Relaxed surfaces of Ca3S2Ge2 (R-3m)

Miller indices refer to the conventional cell with roughly a = 4.0 Å, c = 35.0 Å. A slab's termination, or an adsorbate's site, needn't be the most stable one. Unless it was free, the lattice is the bulk crystal's, which may come from another functional.

A (10-17) slab (12 Ca, 8 Ge and 8 S atoms), relaxed in r2SCAN:
28
Lattice="4.0134 0 0 -2.0067 14.1129 0 0 0 23.904" pbc="T T F"
Ge 0 4.246 7.284
Ca 2.007 1.912 7.706
S 2.007 9.933 7.677
S 2.007 14.015 7.671
Ca 0 7.923 7.785
Ca 0 11.99 7.775
Ge 2.007 5.535 7.91
Ge 2.007 6.29 10.357
S 2.007 1.991 10.513
Ca 0 4.01 10.476
Ca 2.007 10.035 10.507
Ca 2.007 14.078 10.523
S 0 12.04 10.564
Ge 0 7.759 10.736
Ge 0 8.351 13.168
S 0 4.07 13.34
S 0 0.006 13.391
Ca 2.007 2.032 13.381
Ca 2.007 6.075 13.397
Ca 0 12.1 13.428
Ge 2.007 9.82 13.547
Ge 2.007 10.575 15.994
Ca 0 4.12 16.129
Ca 0 8.187 16.119
Ca 0 0.085 16.198
S 2.007 2.096 16.233
S 2.007 6.178 16.227
Ge 0 11.864 16.62

A (10-14) slab (12 Ca, 8 Ge and 8 S atoms), relaxed in r2SCAN with the first 11 atoms held:
28
Lattice="4.0134 0 0 0 12.445 0 0 0 27.5805" pbc="T T F"
Ca 2.007 11.151 11.662
S 0 0.667 12.124
Ca 2.007 2.619 12.589
Ge 0 4.877 12.931
Ge 2.007 6.274 13.619
Ca 0 8.532 13.961
S 2.007 10.484 14.427
Ca 0 0 14.888
S 2.007 1.961 15.349
Ca 0 3.913 15.815
Ge 2.007 6.171 16.157
Ca 0 5.914 7.85
S 2.007 7.819 7.933
Ca 0 9.808 8.532
S 2.007 11.774 8.862
Ge 2.007 3.696 9.34
Ca 0 1.294 9.395
Ge 0 4.845 10.448
Ca 2.007 7.154 10.764
S 0 9.154 11.202
Ge 0 7.548 16.837
Ca 2.007 9.915 17.372
S 0 11.873 17.677
Ca 2.007 1.367 18.073
S 0 3.34 18.602
Ca 2.007 5.252 18.938
Ge 0 7.728 19.308
Ge 2.007 8.165 20.661

A (1 0 -1 10) slab (30 Ca, 20 Ge and 20 S atoms), relaxed in r2SCAN:
70
Lattice="4.0134 0 0 0 32.7187 0 0 0 27.3708" pbc="T T F"
Ge 0 3.411 7.256
Ge 2.007 4.628 7.886
Ca 2.007 1.215 8.177
Ca 2.007 17.676 8.2
S 0 15.86 8.338
S 0 32.009 8.54
Ca 2.007 13.823 8.801
S 0 11.914 8.978
Ca 2.007 30.07 9.037
S 0 28.103 9.341
Ca 2.007 9.939 9.372
Ge 0 7.698 9.663
Ge 2.007 6.175 9.802
Ca 2.007 26.18 9.775
Ge 2.007 22.487 9.94
Ge 0 23.931 10.13
Ca 0 3.862 10.5
Ca 0 20.477 10.624
S 2.007 18.376 10.801
S 2.007 1.864 10.919
Ca 0 16.335 11.222
Ca 0 32.619 11.325
S 2.007 14.372 11.505
Ca 0 12.331 11.816
S 2.007 30.644 11.761
Ge 0 8.584 12.141
Ca 0 28.683 12.143
Ge 2.007 10.122 12.312
Ge 0 24.985 12.541
Ge 2.007 26.497 12.744
Ca 2.007 6.413 12.845
Ca 2.007 22.823 13.028
S 0 4.443 13.252
S 0 20.793 13.4
Ca 2.007 2.461 13.685
Ca 2.007 18.821 13.685
S 0 16.849 13.971
S 0 0.479 14.119
Ca 2.007 14.819 14.342
Ca 2.007 31.228 14.526
Ge 2.007 11.145 14.627
Ge 0 12.656 14.83
Ge 2.007 27.519 15.059
Ca 0 8.958 15.228
Ge 0 29.058 15.23
S 2.007 6.998 15.61
Ca 0 25.31 15.555
S 2.007 23.27 15.866
Ca 0 5.023 16.045
Ca 0 21.307 16.149
S 2.007 3.059 16.452
S 2.007 19.266 16.569
Ca 0 17.164 16.747
Ca 0 1.061 16.871
Ge 0 13.711 17.241
Ge 2.007 15.154 17.43
Ca 2.007 11.462 17.596
Ge 2.007 31.466 17.569
Ge 0 29.944 17.707
S 0 9.538 18.03
Ca 2.007 27.703 17.998
Ca 2.007 7.571 18.334
S 0 25.728 18.393
Ca 2.007 23.819 18.569
S 0 5.632 18.831
S 0 21.781 19.033
Ca 2.007 3.708 19.194
Ca 2.007 19.966 19.171
Ge 2.007 0.295 19.485
Ge 0 1.512 20.115

A (10-11) slab (12 Ca, 8 Ge and 8 S atoms), relaxed in r2SCAN:
28
Lattice="4.0134 0 0 -2.0067 11.608 0 0 0 29.35" pbc="T T F"
Ca 2.007 8.045 7.863
S 0 9.831 8.455
Ge 0 5.698 8.704
Ca 2.007 11.553 9.546
Ge 2.007 6.197 10.098
S 2.007 1.679 10.416
Ca 0 8.403 11.02
Ca 0 3.507 11.184
S 2.007 10.145 11.959
Ge 2.007 5.574 12.47
Ca 2.007 0.361 12.932
Ge 0 6.73 13.496
S 0 2.112 13.879
Ca 2.007 8.841 14.473
Ca 2.007 3.808 14.877
S 0 10.536 15.471
Ge 0 5.919 15.854
Ca 0 0.68 16.418
Ge 2.007 7.074 16.88
S 2.007 2.503 17.391
Ca 0 9.142 18.166
Ca 0 4.245 18.33
S 2.007 10.97 18.934
Ge 2.007 6.451 19.252
Ca 2.007 1.096 19.804
Ge 0 6.951 20.646
S 0 2.818 20.895
Ca 2.007 4.604 21.487
